Relaxed point defects in InGaAs2 (P-4m2)

Each is one defect in a periodic cell, named by the atoms that it adds and removes. Nearby atoms may have rearranged, and its site needn't be the most stable one. Unless it was free, the lattice is the bulk crystal's, which may come from another functional.

Si in place of one As atom (As47Ga24In24Si, atomic moments summing to 0.6 μB), relaxed in r2SCAN+rVV10:
96
Lattice="0 8.271 11.7955 8.271 -12.4065 0 8.271 12.4065 0" pbc="T T T"
In 8.267 -12.312 0.01
In 8.27 -8.364 0.009
In 8.27 -4.155 0.007
In 4.133 -4.132 0.008
In 12.406 -4.134 0.007
In 4.12 0.016 0.01
In 8.267 -0.002 0.007
In 12.417 0.016 0.008
In 4.123 4.122 0.009
In 8.269 4.14 0.001
In 12.417 4.122 0.007
In 8.269 8.299 0.003
Si 8.273 -10.34 1.629
As 8.271 -6.24 1.584
As 4.128 -2.062 1.597
As 8.271 -2.078 1.604
As 12.412 -2.062 1.595
As 4.122 2.068 1.614
As 8.269 2.069 1.601
As 12.418 2.068 1.614
As 4.127 6.199 1.595
As 8.269 6.215 1.597
As 12.413 6.199 1.592
As 8.269 10.377 1.587
Ga 2.015 2.073 2.919
Ga 6.196 2.07 2.946
Ga 10.342 2.067 2.943
Ga 14.527 2.069 2.916
Ga 6.208 -6.22 2.957
Ga 10.329 -6.219 2.958
Ga 6.195 -2.064 2.957
Ga 10.344 -2.066 2.957
Ga 6.196 6.204 2.952
Ga 10.342 6.202 2.951
Ga 6.208 10.359 2.958
Ga 10.329 10.358 2.959
As 6.204 -4.14 4.301
As 10.335 -4.14 4.303
As 2.082 0.012 4.317
As 6.202 0.006 4.313
As 10.34 0.005 4.312
As 14.46 0.013 4.316
As 2.082 4.129 4.318
As 6.202 4.134 4.309
As 10.336 4.132 4.307
As 14.459 4.125 4.313
As 6.206 8.275 4.301
As 10.333 8.273 4.3
In 8.268 -8.27 5.882
In 8.269 -4.137 5.9
In 4.131 -0.001 5.908
In 8.271 -0.006 5.903
In 12.409 -0.002 5.906
In 4.134 4.145 5.903
In 8.269 4.141 5.9
In 12.404 4.142 5.901
In 4.136 8.271 5.895
In 8.269 8.279 5.899
In 12.402 8.269 5.894
In 8.27 12.408 5.884
As 8.269 -6.207 7.493
As 8.27 -2.072 7.503
As 4.135 2.074 7.493
As 8.271 2.067 7.494
As 12.405 2.074 7.492
As 4.145 6.206 7.497
As 8.269 6.206 7.497
As 12.393 6.203 7.496
As 4.135 10.335 7.491
As 8.269 10.344 7.494
As 12.403 10.331 7.491
As 8.268 14.476 7.486
Ga 6.2 2.069 8.848
Ga 10.34 2.068 8.849
Ga 2.069 6.204 8.846
Ga 14.468 6.202 8.843
Ga 6.204 14.474 8.849
Ga 10.333 14.475 8.849
Ga 6.193 -2.073 8.854
Ga 10.345 -2.072 8.855
Ga 6.204 6.211 8.863
Ga 10.332 6.211 8.861
Ga 6.201 10.34 8.853
Ga 10.336 10.341 8.853
As 6.213 0.002 10.202
As 10.328 0.002 10.205
As 2.067 4.139 10.204
As 6.204 4.133 10.208
As 10.337 4.133 10.208
As 14.472 4.139 10.205
As 2.056 8.265 10.206
As 6.197 8.277 10.217
As 10.339 8.276 10.217
As 14.483 8.261 10.205
As 6.196 12.409 10.21
As 10.343 12.408 10.209

Ag in place of one Ga atom (AgAs24Ga11In12, charge -2), relaxed in r2SCAN+rVV10:
48
Lattice="-4.1355 -8.271 -5.8978 4.1355 -8.271 5.8978 -8.271 4.1355 5.8978" pbc="T T T"
Ga -6.229 -6.21 -3.021
Ga -2.057 -10.355 -2.888
As -2.083 -12.439 -1.616
As -2.057 -8.346 -1.569
As -6.19 -8.247 -1.585
As -6.184 -4.169 -1.616
As -2.059 -4.083 -1.582
In -0.045 -16.496 0.02
In -0.038 -12.443 0.008
In -8.266 -8.255 -0.003
In -4.091 -8.301 -0.002
In -0.028 -8.316 -0.003
In -8.218 -4.104 0.008
In -4.095 -4.091 -0.016
In -0.038 -4.07 -0.003
As -0.004 -6.192 1.539
As -0.062 -14.468 1.578
As -4.163 -10.353 1.619
As 0.009 -10.363 1.598
As -8.272 -6.196 1.599
As -4.133 -6.194 1.565
As -8.193 -2.07 1.574
As -4.093 -2.048 1.613
As 0.042 -2.035 1.61
Ga -2.063 -10.362 2.948
Ga -6.193 -6.205 2.948
Ga -2.054 -6.194 2.912
Ga 2.041 -6.209 2.923
Ag -10.332 -2.087 2.946
Ga -6.178 -2.053 2.909
Ga -6.218 -10.352 2.991
Ga 2.04 -10.338 3.009
Ga -2.023 -2.039 2.954
As -6.213 -12.412 4.35
As -6.203 -8.269 4.328
As -2.059 -8.258 4.267
As 2.052 -8.248 4.281
As -6.205 -4.124 4.298
As -2.065 -4.131 4.292
As -6.213 0.002 4.316
In -4.096 -8.307 5.909
In -0.006 -8.268 5.893
In -4.14 -4.146 5.895
In -0.002 -4.138 5.902
As -4.178 -6.208 7.493
As -0.073 -6.203 7.494
As -4.136 -2.068 7.487
Ga -2.122 -6.196 8.867

Ag in place of one Ga atom (AgAs24Ga11In12, atomic moments summing to 1.2 μB), relaxed in r2SCAN+rVV10:
48
Lattice="-4.1355 -8.271 -5.8978 4.1355 -8.271 5.8978 -8.271 4.1355 5.8978" pbc="T T T"
Ga -6.302 -6.208 -2.952
As -2.077 -12.426 -1.588
As -2.094 -8.352 -1.582
As -6.217 -8.271 -1.587
As -6.212 -4.144 -1.603
As -2.086 -4.049 -1.6
In -0.012 -16.514 0.017
In -0.006 -12.434 0.005
In -8.273 -8.267 0.015
In -4.142 -8.288 0.002
In -8.238 -4.105 0.038
In -4.137 -4.128 -0.009
As -0.127 -14.47 1.638
As -4.155 -10.35 1.607
As -0.019 -10.341 1.571
As -8.251 -6.204 1.607
As -4.134 -6.206 1.577
As -0.003 -6.202 1.561
As -8.149 -2.056 1.635
As -4.063 -2.059 1.578
As 0.016 -2.063 1.593
Ga -2.076 -10.348 2.948
Ga -10.326 -6.239 2.931
Ga -2.064 -6.201 2.928
Ag -10.339 -2.072 2.886
Ga -6.104 -2.056 2.929
Ga -6.212 -10.343 2.981
Ga -6.186 -6.213 2.964
Ga -2.034 -2.065 2.962
As -6.189 -8.28 4.336
As -2.061 -8.269 4.279
As 2.067 -8.253 4.296
As -6.178 -4.128 4.295
As -2.062 -4.141 4.291
As -6.194 0 4.311
As -6.197 -12.395 4.352
In -4.098 -8.291 5.919
In -0.005 -8.263 5.886
In -8.271 -4.139 5.852
In -4.124 -4.134 5.898
In -0.013 -4.14 5.907
In -8.285 0.017 5.866
As -4.148 -6.195 7.489
As -0.08 -6.204 7.488
As -4.133 -2.069 7.5
Ga -6.222 -6.165 8.812
Ga -6.213 -2.065 8.815
Ga -2.111 -6.189 8.886

Ag in place of one Ga atom (AgAs24Ga11In12, charge +2, atomic moments summing to 1.2 μB), relaxed in r2SCAN+rVV10:
48
Lattice="-4.1355 -8.271 -5.8978 4.1355 -8.271 5.8978 -8.271 4.1355 5.8978" pbc="T T T"
Ga -6.285 -6.208 -2.948
As -2.089 -12.419 -1.592
As -6.222 -8.272 -1.602
As -2.095 -8.341 -1.581
As -6.195 -4.136 -1.615
As -2.081 -4.067 -1.59
In -8.269 -8.268 0.023
In -4.164 -8.27 0.009
In -8.247 -4.121 0.019
In -4.151 -4.138 0.013
As -0.1 -14.475 1.616
As -0.014 -10.353 1.586
As -4.142 -10.346 1.595
As -8.249 -6.198 1.608
As -4.14 -6.206 1.59
As -0.004 -6.204 1.587
As -8.17 -2.063 1.632
As -4.1 -2.057 1.579
As -0.008 -2.05 1.604
Ga -2.078 -10.336 2.946
Ga -10.327 -6.233 2.901
Ga -2.071 -6.203 2.944
Ag -10.344 -2.073 2.907
Ga -6.198 -10.34 2.969
Ga -6.192 -6.206 2.971
Ga -6.125 -2.057 2.976
Ga -2.062 -2.071 2.969
As -6.185 -12.398 4.327
As -6.191 -8.278 4.324
As -2.06 -8.275 4.285
As 2.061 -8.254 4.296
As -6.188 -4.136 4.307
As -2.073 -4.14 4.289
As -6.195 0.004 4.322
In -8.274 -8.283 5.869
In -4.115 -8.27 5.903
In -0.006 -8.267 5.889
In -8.266 -4.133 5.865
In -4.123 -4.134 5.905
In -0.019 -4.132 5.902
In -8.277 0.014 5.886
As -4.126 -6.199 7.504
As -0.054 -6.202 7.472
As -4.12 -2.068 7.506
Ga -6.202 -6.173 8.797
Ga -6.197 -2.067 8.798
Ga -2.078 -6.202 8.886
In -4.135 -4.131 11.772

Ag in place of one Ga atom (AgAs24Ga11In12, charge +4), relaxed in r2SCAN+rVV10:
48
Lattice="-4.1355 -8.271 -5.8978 4.1355 -8.271 5.8978 -8.271 4.1355 5.8978" pbc="T T T"
Ga -6.327 -6.192 -2.92
As -2.107 -8.329 -1.685
As -2.113 -4.036 -1.692
As -2.109 -12.424 -1.593
As -6.233 -8.274 -1.625
As -6.208 -4.111 -1.624
In -8.254 -8.271 0.044
In -4.154 -8.257 -0.027
In -4.155 -4.14 -0.002
In -8.243 -4.119 0.06
As -4.082 -2.045 1.538
As -0.134 -14.455 1.641
As -4.136 -10.323 1.573
As -0.036 -10.312 1.563
As -8.23 -6.203 1.623
As -4.139 -6.206 1.564
As -0.017 -6.199 1.572
As -0.014 -2.064 1.581
As -8.133 -2.041 1.677
Ag -10.343 -2.056 2.844
Ga -2.089 -10.314 2.936
Ga -10.327 -6.276 2.874
Ga -2.08 -6.193 2.932
Ga -6.17 -10.32 2.974
Ga -6.167 -6.213 2.978
Ga -6.057 -2.058 3.001
Ga -2.057 -2.066 2.955
As -6.16 -12.386 4.331
As -6.193 -8.271 4.339
As -2.079 -8.266 4.279
As 2.063 -8.232 4.291
As -6.169 -4.138 4.298
As -2.082 -4.132 4.262
As -6.18 0.003 4.327
In -8.275 -4.11 5.82
In -8.311 0.009 5.836
In -8.254 -12.396 5.871
In -8.282 -8.259 5.876
In -4.123 -8.238 5.926
In -0.013 -8.243 5.868
In -4.104 -4.119 5.918
In -0.038 -4.117 5.905
As -4.109 -6.177 7.518
As -0.065 -6.193 7.457
As -4.106 -2.064 7.531
Ga -6.216 -6.106 8.752
Ga -6.202 -2.048 8.776
Ga -2.061 -6.197 8.908

Ag in place of one Ga atom (AgAs24Ga11In12, charge -1, atomic moments summing to 0.6 μB), relaxed in r2SCAN+rVV10:
48
Lattice="-4.1355 -8.271 -5.8978 4.1355 -8.271 5.8978 -8.271 4.1355 5.8978" pbc="T T T"
Ga -6.246 -6.213 -3.01
As -2.08 -12.407 -1.612
As -6.201 -8.253 -1.59
As -6.186 -4.164 -1.625
As -2.065 -8.328 -1.518
As -2.058 -4.097 -1.534
In -0.025 -12.45 -0.011
In -8.271 -8.257 -0.001
In -4.135 -8.287 0.018
In -8.221 -4.097 -0.005
In -4.126 -4.111 0.002
In -0.004 -4.083 0.011
As -0.072 -14.482 1.588
As -4.157 -10.357 1.61
As 0.001 -10.373 1.588
As -8.263 -6.187 1.591
As -4.14 -6.197 1.586
As 0.005 -6.19 1.565
As -8.196 -2.073 1.589
As -4.09 -2.054 1.606
As 0.026 -2.024 1.606
Ga -2.067 -10.356 2.945
Ga -2.058 -6.199 2.925
Ag -10.344 -2.081 2.932
Ga -6.17 -2.049 2.909
Ga 2.053 -10.364 2.966
Ga -6.216 -10.347 2.978
Ga -10.323 -6.183 2.961
Ga -6.201 -6.203 2.958
Ga -2.033 -2.052 2.962
As -6.208 -12.401 4.338
As -6.199 -8.273 4.322
As -2.057 -8.266 4.269
As 2.048 -8.266 4.276
As -6.194 -4.121 4.296
As -2.066 -4.137 4.295
As -6.207 0.004 4.309
In -4.098 -8.31 5.9
In -0.009 -8.273 5.893
In 4.094 -8.233 5.89
In -8.259 -4.156 5.901
In -4.137 -4.144 5.898
In -0.004 -4.142 5.899
As -4.162 -6.215 7.488
As -0.071 -6.205 7.486
As -4.135 -2.065 7.489
Ga -6.216 -2.067 8.821
Ga -2.113 -6.192 8.871

Ag in place of one Ga atom (AgAs24Ga11In12, charge +1, atomic moments summing to 1.8 μB), relaxed in r2SCAN+rVV10:
48
Lattice="-4.1355 -8.271 -5.8978 4.1355 -8.271 5.8978 -8.271 4.1355 5.8978" pbc="T T T"
Ga -6.272 -6.207 -2.946
As -2.085 -12.426 -1.593
As -2.085 -8.352 -1.601
As -6.215 -8.273 -1.597
As -6.198 -4.139 -1.605
As -2.08 -4.045 -1.61
In -8.266 -8.27 0.02
In -4.142 -8.281 0.004
In -8.25 -4.131 0.025
In -4.139 -4.132 0.007
In -0.017 -4.118 -0.013
As -0.101 -14.467 1.6
As -4.144 -10.346 1.6
As -0.015 -10.344 1.584
As -8.256 -6.208 1.604
As -4.134 -6.207 1.58
As -0.004 -6.203 1.576
As -8.165 -2.063 1.606
As -4.105 -2.059 1.584
As -0.002 -2.058 1.602
Ga -10.33 -6.247 2.928
Ga -2.067 -6.202 2.937
Ag -10.338 -2.069 2.916
Ga -6.204 -10.34 2.968
Ga -2.075 -10.34 2.95
Ga -6.19 -6.209 2.961
Ga -6.135 -2.062 2.977
Ga -2.056 -2.068 2.966
As -6.191 -12.403 4.328
As -6.193 -8.276 4.321
As -2.064 -8.27 4.289
As 2.063 -8.248 4.299
As -6.191 -4.14 4.305
As -2.07 -4.141 4.291
As -6.198 0.004 4.319
In -8.272 -12.398 5.895
In -8.276 -8.276 5.886
In -4.117 -8.27 5.911
In -0.005 -8.266 5.892
In -8.275 -4.141 5.874
In -4.124 -4.135 5.905
In -0.014 -4.133 5.904
As -4.135 -6.195 7.497
As -0.049 -6.202 7.479
As -4.128 -2.071 7.499
Ga -6.212 -6.155 8.814
Ga -6.204 -2.064 8.813
Ga -2.084 -6.201 8.876

Ag in place of one Ga atom (AgAs24Ga11In12, charge +3, atomic moments summing to 0.6 μB), relaxed in r2SCAN+rVV10:
48
Lattice="-4.1355 -8.271 -5.8978 4.1355 -8.271 5.8978 -8.271 4.1355 5.8978" pbc="T T T"
Ga -6.264 -6.201 -2.9
As -2.097 -12.427 -1.577
As -6.24 -8.274 -1.585
As -2.136 -8.344 -1.599
As -6.186 -4.125 -1.6
As -2.114 -4.062 -1.616
In -4.174 -8.275 0.034
In -8.25 -4.139 0.018
In -4.152 -4.126 0.038
In -0.033 -4.126 -0.014
As -0.094 -14.475 1.623
As -4.151 -10.348 1.614
As -0.026 -10.344 1.586
As -8.264 -6.204 1.619
As -4.149 -6.203 1.599
As -0.026 -6.202 1.596
As -8.186 -2.069 1.626
As -0.031 -2.055 1.611
As -4.111 -2.047 1.594
Ga -10.345 -6.252 2.902
Ag -10.338 -2.076 2.919
Ga -6.213 -10.345 2.977
Ga -2.083 -10.332 2.957
Ga -6.204 -6.214 2.972
Ga -2.091 -6.196 2.956
Ga -6.133 -2.065 2.994
Ga -2.074 -2.065 2.99
As -6.183 -12.411 4.326
As -6.194 -8.282 4.325
As -2.05 -8.271 4.29
As 2.063 -8.255 4.306
As -6.211 -4.144 4.305
As -2.082 -4.136 4.299
As -6.221 -0.003 4.32
In -8.27 -8.272 5.877
In -4.112 -8.271 5.899
In -0.002 -8.261 5.902
In -8.287 -4.124 5.867
In -4.136 -4.136 5.914
In -0.024 -4.128 5.921
In -4.158 -0.007 5.936
As -4.122 -6.208 7.502
As -0.029 -6.202 7.483
As -4.137 -2.078 7.521
Ga -6.204 -6.159 8.787
Ga -6.219 -2.065 8.799
Ga -2.069 -6.209 8.888
In -4.127 -4.141 11.774

Fe in place of one In atom (As24FeGa12In11, charge -1, atomic moments summing to 3.5 μB), loosely relaxed in r2SCAN+rVV10:
48
Lattice="-4.1355 -8.271 -5.8978 4.1355 -8.271 5.8978 -8.271 4.1355 5.8978" pbc="T T T"
Fe -4.131 -8.272 -5.889
Ga -2.117 -10.339 -2.991
Ga -6.169 -6.207 -2.985
Ga -2.122 -6.203 -2.987
As -2.051 -12.402 -1.608
As -6.21 -8.273 -1.605
As -2.073 -8.275 -1.607
As -6.23 -4.144 -1.603
As -2.082 -4.14 -1.604
In -4.111 -12.417 -0.002
In -4.142 -8.279 -0.004
In -0.007 -8.272 -0.002
In -8.343 -4.14 -0.036
In -4.154 -4.126 -0.004
In -0.013 -4.084 0.017
As -0.01 -14.624 1.487
As -0.013 -1.918 1.487
As 0.012 -10.353 1.595
As -4.139 -10.348 1.598
As -8.282 -6.198 1.582
As -4.138 -6.204 1.587
As 0.014 -6.191 1.594
As -8.283 -2.08 1.584
As -4.139 -2.062 1.592
Ga -2.061 -10.341 2.948
Ga -6.211 -6.204 2.946
Ga -2.059 -6.205 2.945
Ga -6.214 -2.063 2.946
Ga -2.03 -2.065 2.914
Ga -6.207 -10.38 2.979
Ga 2.077 -10.299 2.985
Ga 2.084 -6.245 2.984
As -6.189 -8.276 4.298
As -2.027 -8.271 4.307
As -6.2 -4.134 4.304
As -2.048 -4.13 4.291
As -6.22 0.008 4.299
As -6.374 -12.404 4.389
As 2.24 -8.272 4.4
In -8.253 -8.322 5.914
In -4.112 -8.276 5.897
In 0.079 -8.267 5.884
In -4.119 -4.132 5.895
In -4.144 0.002 5.89
As -4.134 -6.205 7.485
As -0.007 -6.204 7.497
As -4.129 -2.063 7.485
Ga -2.076 -6.16 8.874

Fe in place of one In atom (As24FeGa12In11, charge +1, atomic moments summing to 3.6 μB), loosely relaxed in r2SCAN+rVV10:
48
Lattice="-4.1355 -8.271 -5.8978 4.1355 -8.271 5.8978 -8.271 4.1355 5.8978" pbc="T T T"
Ga -6.224 -6.229 -2.959
As -2.065 -12.39 -1.612
As -6.216 -8.267 -1.582
As -2.074 -8.28 -1.562
As -6.228 -4.151 -1.618
As -2.116 -4.151 -1.613
In -4.12 -12.401 0.003
In -4.159 -8.285 0.028
In -8.323 -4.147 -0.029
In -4.176 -4.139 0.009
As -0.016 -14.655 1.51
As -0.001 -1.892 1.504
As -4.149 -10.359 1.617
As 0.01 -10.358 1.611
As -8.26 -6.201 1.589
As -4.136 -6.206 1.591
As 0.013 -6.173 1.604
As -8.271 -2.083 1.579
As -4.145 -2.063 1.575
Ga -10.326 -6.168 2.92
Ga -6.197 -6.207 2.95
Ga -2.068 -6.187 2.943
Ga -10.338 -2.114 2.929
Ga -6.21 -2.081 2.942
Ga -2.078 -2.026 2.93
Ga -6.223 -10.359 2.973
Ga -2.072 -10.341 2.954
As -6.168 -8.281 4.31
As -2.013 -8.26 4.285
As -6.191 -4.139 4.302
As -2.025 -4.109 4.271
As -6.214 -0.004 4.292
As -6.387 -12.426 4.415
As 2.229 -8.262 4.409
In -8.291 0.044 5.849
In -8.246 -8.313 5.867
In -4.086 -8.28 5.893
In 0.047 -8.26 5.9
Fe 4.125 -8.268 5.895
In -8.251 -4.135 5.892
In -4.104 -4.121 5.866
In -4.159 0.004 5.897
As -4.129 -6.193 7.469
As -0.021 -6.19 7.493
As -4.126 -2.069 7.488
Ga -6.178 -2.071 8.849
Ga -6.172 -6.197 8.854
Ga -2.093 -6.197 8.854

Fe in place of one In atom (As24FeGa12In11, charge -3, atomic moments summing to 2.2 μB), relaxed in r2SCAN+rVV10:
48
Lattice="-4.1355 -8.271 -5.8978 4.1355 -8.271 5.8978 -8.271 4.1355 5.8978" pbc="T T T"
Ga -2.136 -10.347 -2.999
Ga -6.107 -6.206 -3.008
Ga -2.137 -6.191 -3
As -2.059 -12.411 -1.62
As -6.202 -8.271 -1.616
As -2.079 -8.269 -1.633
As -6.2 -4.147 -1.611
As -2.058 -4.123 -1.62
In -8.325 -4.139 -0.065
In -0.013 -12.476 0.049
In -4.107 -12.435 0.004
In -4.129 -8.284 -0.007
In -0.027 -8.268 -0.006
In -4.117 -4.113 -0.011
In -0.014 -4.064 0.047
As 0.009 -14.672 1.434
As 0.005 -1.873 1.441
As -4.141 -10.354 1.597
As -0.003 -10.344 1.577
As -8.281 -6.192 1.578
As -4.135 -6.198 1.581
As -0.002 -6.192 1.58
As -8.28 -2.087 1.583
As -4.118 -2.052 1.599
Ga -6.2 -2.054 2.943
Ga -1.972 -2.062 2.905
Ga -6.203 -10.413 3.009
Ga -2.052 -10.341 2.954
Ga 2.055 -10.267 3.007
Ga 2.061 -6.263 3.008
Ga -6.21 -6.213 2.951
Ga -2.053 -6.209 2.96
As -6.226 -8.281 4.303
As -2.068 -8.272 4.318
As -6.21 -4.131 4.3
As -2.06 -4.129 4.295
As -6.225 0.01 4.302
As -6.39 -12.414 4.432
As 2.232 -8.264 4.416
In -4.149 -8.267 5.913
In 0.072 -8.268 5.862
Fe 4.121 -8.276 5.878
In -4.125 -4.135 5.911
In -4.135 -0.004 5.895
As -4.141 -6.2 7.512
As 0.007 -6.225 7.502
As -4.139 -2.068 7.506
Ga -2.055 -6.137 8.897

Fe in place of one In atom (As24FeGa12In11, charge -2, atomic moments summing to 2.8 μB), loosely relaxed in r2SCAN+rVV10:
48
Lattice="-4.1355 -8.271 -5.8978 4.1355 -8.271 5.8978 -8.271 4.1355 5.8978" pbc="T T T"
Fe -4.132 -8.273 -5.883
Ga -2.143 -10.345 -3.008
Ga -6.139 -6.206 -3.01
Ga -2.144 -6.197 -3.005
As -2.049 -12.404 -1.615
As -6.206 -8.274 -1.614
As -2.073 -8.273 -1.619
As -6.207 -4.145 -1.61
As -2.063 -4.135 -1.61
In -8.334 -4.139 -0.063
In 0.004 -12.461 0.044
In -4.106 -12.429 -0.002
In -4.14 -8.284 -0.01
In -0.016 -8.268 -0.006
In -4.133 -4.119 -0.011
In -0.007 -4.077 0.045
As -0.007 -14.66 1.438
As -0.01 -1.879 1.44
As -4.146 -10.351 1.597
As 0.009 -10.337 1.596
As -8.282 -6.192 1.578
As -4.139 -6.204 1.581
As 0.011 -6.201 1.598
As -8.281 -2.088 1.585
As -4.134 -2.058 1.593
Ga -2.063 -10.338 2.945
Ga -6.215 -6.209 2.945
Ga -2.062 -6.21 2.95
Ga -6.209 -2.059 2.943
Ga -2.002 -2.067 2.894
Ga -6.209 -10.401 3.001
Ga 2.067 -10.271 3.007
Ga 2.076 -6.266 3.005
As -6.204 -8.277 4.302
As -2.05 -8.272 4.313
As -6.199 -4.135 4.305
As -2.05 -4.13 4.292
As -6.219 0.01 4.301
As -6.399 -12.404 4.432
As 2.27 -8.267 4.438
In -4.133 -8.274 5.908
In 0.081 -8.267 5.863
In -4.119 -4.135 5.905
In -4.137 0.001 5.889
As -4.138 -6.205 7.501
As -0.007 -6.214 7.5
As -4.132 -2.063 7.494
Ga -2.07 -6.138 8.894

Fe in place of one In atom (As24FeGa12In11, atomic moments summing to 4.3 μB), loosely relaxed in r2SCAN+rVV10:
48
Lattice="-4.1355 -8.271 -5.8978 4.1355 -8.271 5.8978 -8.271 4.1355 5.8978" pbc="T T T"
Fe -4.138 -8.27 -5.891
Ga -6.197 -6.214 -2.975
Ga -2.095 -6.224 -2.982
As -2.056 -12.394 -1.607
As -6.208 -8.272 -1.603
As -2.074 -8.279 -1.594
As -2.095 -4.153 -1.608
As -6.229 -4.145 -1.612
In -4.118 -12.408 -0.001
In -4.148 -8.283 0.007
In -8.322 -4.142 -0.021
In -4.163 -4.136 -0.002
In -0.016 -4.11 -0.004
As -0.013 -14.605 1.49
As -0.009 -1.939 1.487
As -4.147 -10.352 1.61
As 0.015 -10.348 1.607
As -8.273 -6.203 1.58
As -4.136 -6.206 1.587
As 0.017 -6.197 1.602
As -8.275 -2.077 1.581
As -4.144 -2.069 1.584
Ga -2.065 -10.338 2.949
Ga -10.359 -6.192 2.912
Ga -6.204 -6.201 2.944
Ga -2.061 -6.198 2.943
Ga -6.211 -2.068 2.947
Ga -2.053 -2.053 2.916
Ga -6.218 -10.355 2.979
As -6.179 -8.267 4.303
As -2.023 -8.265 4.298
As -6.197 -4.135 4.301
As -2.04 -4.121 4.281
As -6.217 0 4.301
As -6.367 -12.407 4.397
As 2.221 -8.27 4.401
In -8.248 -8.298 5.896
In -4.101 -8.277 5.894
In 0.053 -8.264 5.903
In -8.267 -4.138 5.895
In -4.114 -4.126 5.882
In -4.144 0.001 5.89
As -4.133 -6.199 7.473
As -0.02 -6.192 7.501
As -4.127 -2.065 7.484
Ga -6.18 -6.189 8.872
Ga -2.094 -6.186 8.87
Ga -6.178 -2.085 8.869

V in place of one Ga atom (As24Ga11In12V, charge +2), relaxed in r2SCAN+rVV10:
48
Lattice="-4.1355 -8.271 -5.8978 4.1355 -8.271 5.8978 -8.271 4.1355 5.8978" pbc="T T T"
Ga -6.259 -6.194 -2.893
V -2.076 -6.208 -2.938
As -2.071 -8.252 -1.687
As -2.085 -4.174 -1.681
As -2.066 -12.429 -1.578
As -6.208 -8.283 -1.601
As -6.209 -4.103 -1.582
In -4.139 -12.4 0.001
In -4.149 -8.259 -0.001
In -8.292 -4.147 0.005
In -4.158 -4.149 0.023
As -4.12 -10.332 1.572
As -0.017 -10.34 1.591
As -8.27 -6.208 1.591
As -4.13 -6.211 1.594
As -0.019 -6.217 1.595
As -4.13 -2.062 1.578
As -0.033 -2.085 1.595
As 0.052 -14.473 1.703
As -8.349 -2.05 1.699
Ga -6.193 -10.321 2.924
Ga -10.346 -6.27 2.904
Ga -6.201 -6.206 2.943
Ga -2.079 -10.324 2.951
Ga -2.079 -6.209 2.968
Ga -6.155 -2.07 2.987
Ga -2.085 -2.085 2.973
As -6.193 -12.379 4.291
As -6.19 -8.274 4.294
As -2.059 -8.281 4.319
As 2.075 -8.251 4.315
As -6.197 -4.149 4.294
As -2.066 -4.145 4.308
As -6.206 0.018 4.292
In -8.24 -8.257 5.881
In 0.006 -8.259 5.906
In -4.137 -8.238 5.887
In -8.253 -4.128 5.884
In -4.13 -4.128 5.895
In -8.263 -0.022 5.891
In -4.141 -0.004 5.891
In -8.245 4.109 5.889
As -4.12 -6.193 7.502
As 0.004 -6.191 7.484
As -4.135 -2.064 7.484
Ga -6.201 -6.147 8.805
Ga -6.199 -2.067 8.823
Ga -2.05 -6.186 8.854

V in place of one Ga atom (As24Ga11In12V, atomic moments summing to 1.8 μB), relaxed in r2SCAN+rVV10:
48
Lattice="-4.1355 -8.271 -5.8978 4.1355 -8.271 5.8978 -8.271 4.1355 5.8978" pbc="T T T"
In -4.135 -8.267 -5.894
Ga -6.228 -6.202 -2.952
V -2.069 -6.208 -2.943
As -2.07 -12.42 -1.588
As -6.209 -8.273 -1.596
As -2.076 -8.291 -1.614
As -6.203 -4.134 -1.596
As -2.075 -4.12 -1.615
In -4.138 -12.403 0.003
In -8.27 -8.27 0.004
In -4.137 -8.279 0
In -8.259 -4.127 0.009
In -4.137 -4.129 0.004
In -0.007 -4.127 -0.006
As -0.012 -14.469 1.611
As -4.141 -10.339 1.595
As -0.007 -10.339 1.586
As -8.268 -6.205 1.59
As -4.139 -6.205 1.584
As -0.003 -6.209 1.576
As -8.265 -2.061 1.613
As -4.126 -2.063 1.59
As -0.003 -2.069 1.597
Ga -2.07 -10.339 2.95
Ga 2.059 -10.319 2.946
Ga -10.334 -6.229 2.945
Ga -2.067 -6.205 2.94
Ga 2.062 -6.205 2.939
Ga -6.183 -2.064 2.95
Ga -6.209 -10.335 2.957
Ga -6.203 -6.203 2.95
Ga -2.063 -2.07 2.957
As -6.199 -12.401 4.314
As -6.193 -8.268 4.31
As -2.064 -8.271 4.298
As 2.066 -8.259 4.306
As -6.193 -4.135 4.301
As -2.066 -4.14 4.299
As -6.201 0.005 4.305
In -8.268 -8.274 5.895
In -4.121 -8.266 5.906
In -0.002 -8.267 5.9
In -8.272 -4.147 5.884
In -4.128 -4.132 5.899
As -4.139 -6.193 7.494
As -0.019 -6.199 7.487
As -4.137 -2.066 7.491
Ga -2.076 -6.197 8.856

V in place of one Ga atom (As24Ga11In12V, charge -2, atomic moments summing to 3 μB), relaxed in r2SCAN+rVV10:
48
Lattice="-4.1355 -8.271 -5.8978 4.1355 -8.271 5.8978 -8.271 4.1355 5.8978" pbc="T T T"
Ga -6.262 -6.211 -2.988
Ga -2.055 -10.295 -2.901
As -2.092 -12.406 -1.621
As -6.193 -8.245 -1.573
As -2.053 -8.22 -1.604
As -6.19 -4.168 -1.598
As -2.04 -4.182 -1.613
In -4.137 -12.409 0.01
In -0.039 -12.438 -0.008
In -4.086 -8.279 -0.005
In -0.021 -8.295 -0.006
In -8.268 -8.249 0.01
In -8.235 -4.099 0.022
In -4.081 -4.123 -0.02
In -0.014 -4.09 -0.001
As -0.094 -14.472 1.582
As -0.017 -10.364 1.584
As -4.144 -10.344 1.609
As -8.266 -6.19 1.61
As -4.124 -6.199 1.589
As -0.005 -6.194 1.562
As -8.202 -2.07 1.634
As -4.05 -2.064 1.595
As 0.038 -2.034 1.602
V -10.362 -2.07 2.828
Ga -2.054 -6.204 2.946
Ga 2.044 -6.205 2.931
Ga -6.124 -2.06 2.914
Ga -2.066 -10.366 2.961
Ga 2.029 -10.384 2.983
Ga -6.209 -10.346 2.973
Ga -6.185 -6.203 2.962
Ga -2.009 -2.044 2.971
As -6.206 -12.406 4.334
As -6.205 -8.276 4.322
As -2.073 -8.278 4.292
As 2.043 -8.274 4.268
As -6.201 -4.124 4.301
As -2.07 -4.132 4.306
As -6.199 0 4.311
In -4.122 -8.312 5.926
In -0.001 -8.274 5.895
In 4.097 -8.238 5.894
In -4.146 -4.143 5.905
As -4.187 -6.208 7.494
As -0.08 -6.206 7.492
As -4.142 -2.064 7.493
Ga -2.126 -6.198 8.866
